Relaxed surfaces of LaPdGe2 (Cmcm)

Miller indices refer to the conventional cell with roughly a = 4.4 Å, b = 17.3 Å, c = 4.3 Å. A slab's termination, or an adsorbate's site, needn't be the most stable one. Unless it was free, the lattice is the bulk crystal's, which may come from another functional.

A (131) slab with Ge6La2 beyond the crystal's formula (18 Ge, 8 La and 6 Pd atoms), relaxed in r2SCAN:
32
Lattice="6.2336 0 0 1.5571 9.8918 0 0 0 25.4453" pbc="T T F"
Ge 5.435 4.52 7.727
Ge 7.124 8.402 8.419
Ge 3.816 2.683 8.522
La 2.223 5.604 8.544
Ge 0.808 2.642 8.577
Ge 5.289 6.776 8.83
La 3.849 9.677 8.889
Pd 5.393 0.85 9.222
Pd 2.328 3.053 10.594
Ge 3.893 7.119 11.04
La 5.423 4.194 11.151
Ge 0.685 1.255 11.272
Ge 3.963 1.265 11.29
La 7.017 8.225 11.602
Ge 2.291 5.279 11.689
Pd 3.897 9.371 12.121
Pd 5.456 1.575 13.325
La 2.336 2.72 13.844
Ge 7.062 5.666 13.756
Ge 2.435 9.69 14.173
Ge 5.39 9.68 14.156
La 3.93 6.751 14.295
Ge 5.46 3.826 14.405
Pd 7.025 7.892 14.851
Pd 2.403 0.203 16.223
La 5.504 1.268 16.556
Ge 4.064 4.169 16.615
La 0.897 5.341 16.901
Ge 2.311 8.303 16.868
Ge 5.537 8.262 16.923
Ge 2.229 2.543 17.026
Ge 3.918 6.425 17.719

A (131) slab with Ge6La2 beyond the crystal's formula (34 Ge, 16 La and 14 Pd atoms), relaxed in r2SCAN:
64
Lattice="10.0136 0 0 -1.9386 12.3155 0 0 0 25.4453" pbc="T T F"
Ge 3.353 7.607 7.733
Pd 4.168 1.431 8.273
Ge 8.481 0.458 8.405
Ge 7.478 6.576 8.424
Ge 2.202 2.979 8.48
La 4.933 4.805 8.545
Ge 1.747 5.672 8.541
Ge 1.309 9 8.516
Ge 0.767 11.731 8.469
La 3.998 10.952 8.569
Ge 6.542 1.944 8.783
La 9.13 3.88 8.879
Ge 5.564 8.096 8.858
La 8.197 9.995 8.914
Pd 0.762 0.98 9.169
Pd -0.229 7.127 9.207
Pd 1.448 10.455 10.619
Pd 2.399 4.374 10.657
Ge 6.694 3.389 10.995
Ge 5.728 9.606 11.04
La 4.015 1.44 11.128
Ge 0.899 2.437 11.221
La 3.032 7.595 11.156
Ge -0.578 11.833 11.225
Ge 0.362 5.712 11.29
Ge -0.082 8.572 11.306
La 8.268 0.515 11.592
La 7.278 6.672 11.605
Ge 4.608 4.703 11.699
Ge 3.617 10.839 11.718
Pd 8.916 3.766 12.073
Pd 7.954 9.925 12.151
Pd 1.404 1.011 13.294
Pd 0.443 7.17 13.372
Ge 5.742 0.097 13.728
Ge 4.75 6.233 13.746
La 2.08 4.264 13.84
La 1.09 10.421 13.854
Ge 9.44 2.364 14.14
Ge 8.996 5.224 14.155
Ge 8.459 8.499 14.224
Ge 7.998 11.418 14.22
La 6.326 3.341 14.289
La 5.343 9.496 14.317
Ge 3.631 1.33 14.405
Ge 2.664 7.547 14.45
Pd 7.911 0.481 14.826
Pd 6.959 6.562 14.788
Pd -0.427 3.809 16.238
Pd -1.417 9.956 16.276
La 1.161 0.941 16.532
Ge 3.794 2.84 16.587
La 0.228 7.056 16.567
Ge 2.817 8.992 16.662
Ge 8.05 1.936 16.929
Ge 7.612 5.264 16.905
La 4.425 6.131 16.901
La 3.422 12.3 16.876
Ge 1.88 4.359 17.022
Ge 7.156 7.957 16.965
Ge 0.877 10.478 17.041
Ge 6.653 11.52 16.976
Pd 5.19 9.505 17.172
Ge 6.005 3.329 17.712

A (131) slab (16 Ge, 8 La and 8 Pd atoms), relaxed in r2SCAN:
32
Lattice="6.2336 0 0 1.5571 9.8918 0 0 0 25.4453" pbc="T T F"
Pd 5.463 4.344 8.285
Ge 3.612 2.647 8.44
Ge 7.092 8.454 8.421
Ge 1.011 2.59 8.464
La 2.281 5.631 8.574
Ge 5.355 6.75 8.828
La 3.845 9.618 8.9
Pd 5.386 0.925 9.175
Pd 2.333 3.057 10.668
Ge 3.915 7.164 11.011
La 5.435 4.174 11.141
Ge 0.659 1.27 11.244
Ge 3.98 1.26 11.251
La 7.002 8.245 11.606
Ge 2.321 5.266 11.725
Pd 3.893 9.422 12.105
Pd 5.46 1.523 13.34
Ge 7.032 5.679 13.72
La 2.351 2.7 13.84
Ge 2.46 9.675 14.201
Ge 5.373 9.685 14.194
La 3.918 6.771 14.305
Ge 5.438 3.781 14.434
Pd 7.02 7.888 14.777
Pd 2.41 0.128 16.271
La 5.508 1.327 16.545
Ge 3.998 4.195 16.617
La 0.839 5.314 16.871
Ge 2.261 2.491 17.025
Ge 5.74 8.298 17.006
Ge 2.108 8.355 16.981
Pd 3.89 6.601 17.161

A (131) slab with Ge4La2 beyond the crystal's formula (32 Ge, 16 La and 14 Pd atoms), relaxed in r2SCAN:
62
Lattice="6.2336 0 0 3.1142 19.7837 0 0 0 25.4453" pbc="T T F"
Pd 5.455 4.287 8.304
Ge 3.582 2.625 8.438
Ge 7.094 8.417 8.39
Ge 1.023 2.561 8.464
Ge 5.204 12.535 8.538
Ge 8.583 18.343 8.482
La 2.273 5.598 8.573
Ge 2.554 12.509 8.589
La 3.814 15.501 8.644
Ge 5.366 6.695 8.84
La 3.852 9.577 8.825
Ge 6.95 16.565 9.02
La 5.38 19.474 8.986
Pd 6.967 10.785 9.138
Pd 5.366 0.942 9.206
Pd 2.33 3.034 10.683
Pd 3.92 12.994 10.741
Ge 3.915 7.158 10.989
La 7.016 14.056 11.008
Ge 5.463 17.077 11.104
La 5.429 4.159 11.167
Ge 5.526 11.138 11.174
Ge 2.252 11.158 11.168
Ge 3.97 1.248 11.3
Ge 0.654 1.263 11.285
La 7.004 8.219 11.578
La 8.564 18.152 11.626
Ge 2.317 5.254 11.722
Ge 3.903 15.185 11.768
Pd 3.893 9.423 12.058
Pd 5.444 19.324 12.227
Pd 7.023 11.404 13.219
Pd 5.46 1.522 13.387
Ge 7.036 5.691 13.723
Ge 8.565 15.543 13.677
La 3.903 12.577 13.819
La 2.349 2.726 13.867
Ge 5.383 9.697 14.145
Ge 2.465 9.682 14.161
La 3.924 6.786 14.278
Ge 7.004 13.652 14.341
Ge 3.982 19.571 14.277
Ge 6.941 19.591 14.271
La 5.452 16.672 14.437
Ge 5.438 3.787 14.457
Pd 8.547 17.735 14.705
Pd 7.023 7.911 14.762
Pd 3.987 10.003 16.239
Pd 2.386 0.161 16.307
Ge 5.517 14.164 16.425
La 7.088 11.255 16.459
La 5.501 1.368 16.62
Ge 3.987 4.25 16.605
La 2.42 15.228 16.801
La 0.846 5.347 16.873
Ge 3.679 18.22 16.857
Ge 7.264 18.193 16.908
Ge 5.771 8.32 17.008
Ge 2.096 8.384 16.981
Ge 3.884 12.386 16.963
Ge 2.259 2.528 17.056
Pd 3.898 6.658 17.141

A (131) slab with Ge4La2 beyond the crystal's formula (16 Ge, 8 La and 6 Pd atoms), relaxed in r2SCAN:
30
Lattice="6.2336 0 0 1.5571 9.8918 0 0 0 24.6514" pbc="T T F"
Ge 3.921 6.929 8.056
Ge 0.526 1.139 8.165
Ge 4.122 1.115 8.196
La 5.368 4.094 8.243
La 6.955 8.065 8.503
Ge 2.282 5.152 8.622
Pd 3.851 9.307 8.791
Pd 5.473 1.611 10.362
La 2.339 2.676 10.636
Ge 7.028 5.707 10.683
Ge 2.403 9.657 10.824
Ge 5.366 9.681 10.817
La 3.892 6.759 11.201
Ge 5.46 3.814 11.368
Pd 7.006 7.965 11.777
Pd 2.349 0.034 12.875
Ge 3.895 4.185 13.283
La 5.463 1.24 13.45
Ge 2.275 8.234 13.827
Ge 5.546 8.209 13.835
Ge 2.327 2.292 13.968
La 7.015 5.323 14.015
Pd 3.881 6.388 14.29
Pd 7.061 8.584 15.861
Ge 0.839 2.846 16.029
La 3.957 9.826 16.148
La 3.987 3.905 16.408
Ge 2.595 6.859 16.486
Ge 5.233 6.884 16.455
Ge 5.434 1.07 16.596

A (131) slab with Ge12La6 beyond the crystal's formula (40 Ge, 20 La and 14 Pd atoms), relaxed in r2SCAN:
74
Lattice="6.2336 0 0 3.1142 19.7837 0 0 0 27.3981" pbc="T T F"
Ge 3.858 6.916 8.01
Ge 5.606 16.767 7.987
Ge 2.014 11.032 8.197
Ge 5.621 11.026 8.211
Ge 3.908 1.149 8.333
La 5.171 4.142 8.311
La 6.931 13.983 8.256
La 6.879 8.038 8.412
Ge 2.2 5.123 8.618
Ge 3.842 15.107 8.568
La 8.51 18.048 8.565
Ge 5.285 19.173 8.606
Pd 3.778 9.294 8.729
Pd 5.444 1.577 10.253
Pd 6.965 11.549 10.393
Ge 6.926 5.71 10.603
Ge 5.309 9.683 10.724
La 3.857 12.618 10.667
Ge 8.6 15.56 10.651
La 2.287 2.776 10.817
Ge 2.336 9.677 10.773
Ge 6.895 19.546 10.821
Ge 3.947 19.585 10.853
La 3.799 6.743 11.217
La 5.451 16.669 11.243
Ge 5.428 3.788 11.372
Ge 6.948 13.752 11.409
Pd 6.937 7.967 11.641
Pd 8.565 17.825 11.691
Pd 2.351 0.094 12.845
Pd 3.875 9.984 12.774
Ge 3.862 4.237 13.347
Ge 5.481 14.135 13.436
La 5.459 1.23 13.51
La 6.983 11.101 13.491
Ge 2.258 8.217 13.655
Ge 5.484 8.208 13.686
Ge 3.869 18.102 13.712
Ge 7.095 18.093 13.743
La 7.013 5.296 13.888
La 8.603 15.208 13.907
Ge 3.872 12.174 13.962
Ge 2.376 2.288 14.051
Pd 3.888 6.432 14.553
Pd 5.478 16.326 14.624
Pd 7.022 8.485 15.707
Pd 8.65 18.343 15.757
Ge 0.811 2.738 16.026
Ge 2.405 12.558 15.989
La 3.902 9.641 16.155
La 5.554 19.566 16.181
Ge 5.406 6.724 16.545
La 3.952 3.749 16.581
Ge 2.458 6.763 16.578
Ge 7.017 16.633 16.625
Ge 6.986 10.749 16.747
La 5.496 13.692 16.731
Ge 4.044 16.626 16.674
Ge 5.546 0.816 16.795
Pd 2.388 14.761 17.005
Pd 0.795 4.949 17.145
Pd 5.575 17.016 18.669
Ge 4.039 1.403 18.78
Ge 4.068 7.136 18.792
La 7.077 8.261 18.834
Ge 5.511 11.203 18.831
La 8.708 18.271 18.986
La 1.068 2.384 19.087
Ge 2.331 5.377 19.065
La 2.422 12.326 19.142
Ge 3.732 15.284 19.187
Ge 7.339 15.278 19.201
Ge 3.747 9.542 19.411
Ge 5.495 19.393 19.388
